Relaxed point defects in Na3TaO4 (Pmn21)

Each is one defect in a periodic cell, named by the atoms that it adds and removes. Nearby atoms may have rearranged, and its site needn't be the most stable one. Unless it was free, the lattice is the bulk crystal's, which may come from another functional.

One interstitial He atom (HeNa6O8Ta2), relaxed in r2SCAN with the lattice free:
17
Lattice="0 0.0389 -5.5332 0 -6.3151 0.0428 -7.2501 0 0" pbc="T T T"
Na -7.24 -5.328 -5.493
O -3.615 -0.727 -5.095
O -5.145 -4.366 -5.03
O -2.084 -4.366 -5.03
O -7.24 -1.121 -4.732
Ta -7.24 -1.094 -2.883
Na -5.464 -4.245 -2.754
Na -1.765 -4.245 -2.754
Na -3.615 -1.071 -2.796
O -7.24 -5.631 -2.286
O -5.702 -1.986 -2.32
O -1.527 -1.986 -2.32
O -3.615 -5.252 -1.918
He -7.24 -3.382 -0.748
Ta -3.615 -5.299 -0.067
Na -5.37 -2.154 -0.015
Na -1.859 -2.154 -0.015
